Relaxed surfaces of Tl2Si2O7 (C2/m)

Miller indices refer to the conventional cell with roughly a = 6.8 Å, b = 8.9 Å, c = 4.8 Å, beta = 102.5°. A slab's termination, or an adsorbate's site, needn't be the most stable one. Unless it was free, the lattice is the bulk crystal's, which may come from another functional.

A (110) slab (14 O, 4 Si and 4 Tl atoms), relaxed in r2SCAN+rVV10:
22
Lattice="4.7241 0 0 0.7544 5.5337 0 0 0 23.8834" pbc="T T F"
O 2.166 1.692 7.084
O 4.482 4.993 7.28
Tl 0.845 3.229 7.688
Si 3.072 0.741 8.082
O 4.206 1.734 8.759
O 2.132 0.174 9.284
O 1.511 3.476 9.766
Si 2.374 4.686 10.44
Tl 4.74 2.099 10.885
O 3.622 4.021 11.232
O 0.729 0.085 11.44
O 3.241 1.366 12.443
O 1.102 2.964 12.652
Tl 4.708 4.886 12.998
Si 2.35 2.299 13.443
O 3.213 3.51 14.118
O 1.837 1.278 14.599
O 5.243 5.252 15.124
Si 0.898 0.71 15.802
Tl 3.879 3.756 16.195
O 4.966 1.992 16.603
O 2.558 5.293 16.799

A (130) slab (28 O, 8 Si and 8 Tl atoms), relaxed in r2SCAN+rVV10:
44
Lattice="4.7241 0 0 2.2632 10.999 0 0 0 24.522" pbc="T T F"
O 5.932 6.485 6.911
O 2.205 3.108 7.51
O 3.296 9.691 7.609
Tl 2.127 8.042 7.738
Tl 1.084 4.718 8.071
O 2.208 0.707 8.796
Si 2.664 2.262 8.807
O 4.263 2.289 9.011
O 4.104 5.387 9.018
Si 4.086 10.117 8.963
O 5.361 9.147 9.186
O 2.704 7.316 9.897
O 1.925 2.997 10.128
O 3.152 10.113 10.301
Si 3.752 6.181 10.383
Tl 4.747 1.079 10.659
Tl 6.252 8.65 11.196
O 4.935 6.775 11.333
O 3.017 5.106 11.366
Si 2.472 3.601 11.573
O 5.711 10.675 11.888
O 3.561 2.505 12.027
O 1.163 1.01 12.495
O 1.276 3.838 12.634
Si 4.515 10.913 12.949
O 2.052 7.738 13.189
O 3.97 9.407 13.156
Tl 5.46 5.863 13.326
Tl 4.701 2.435 13.863
Si 3.235 8.333 14.139
O 3.835 4.4 14.221
O 2.799 0.517 14.394
O 4.283 7.197 14.625
O 1.627 5.366 15.336
O 0.461 1.225 15.511
O 2.883 9.127 15.504
Si 2.901 4.396 15.559
Si 2.06 1.253 15.715
O 2.516 2.807 15.726
Tl 5.903 9.796 16.451
Tl 4.86 6.472 16.784
O 3.691 4.823 16.913
O 2.519 0.406 17.012
O 5.779 8.028 17.611

A (110) slab (21 O, 6 Si and 6 Tl atoms), relaxed in r2SCAN+rVV10 with the first 15 atoms held:
33
Lattice="4.7241 0 0 0.7544 5.5337 0 0 0 29.2233" pbc="T T F"
O 0.721 0.111 11.343
O 3.553 3.967 11.321
O 3.248 1.34 12.54
O 1.171 3.018 12.562
Tl 4.724 4.868 12.993
Si 2.333 2.331 13.462
O 3.248 3.48 14.176
O 1.608 1.452 14.612
O 0.721 4.957 15.048
Si 0.882 0.573 15.761
Tl 3.97 3.569 16.23
O 4.691 1.563 16.683
O 2.798 5.418 16.661
O 2.494 2.792 17.88
O 5.141 4.47 17.902
O 2.213 1.622 7.069
O 4.588 4.968 7.232
Tl 0.911 3.18 7.657
Si 3.151 0.689 8.054
O 4.257 1.71 8.735
O 2.263 0.078 9.271
O 1.522 3.458 9.741
Si 2.385 4.662 10.422
Tl 4.719 2.11 10.88
Tl 3.22 0.793 18.344
Si 1.584 3.775 18.801
O 2.448 4.978 19.483
O 0.952 2.825 19.953
O 3.682 1.193 20.488
Si 4.789 2.215 21.17
Tl 3.059 5.257 21.566
O 4.106 3.469 21.991
O 1.002 1.281 22.154
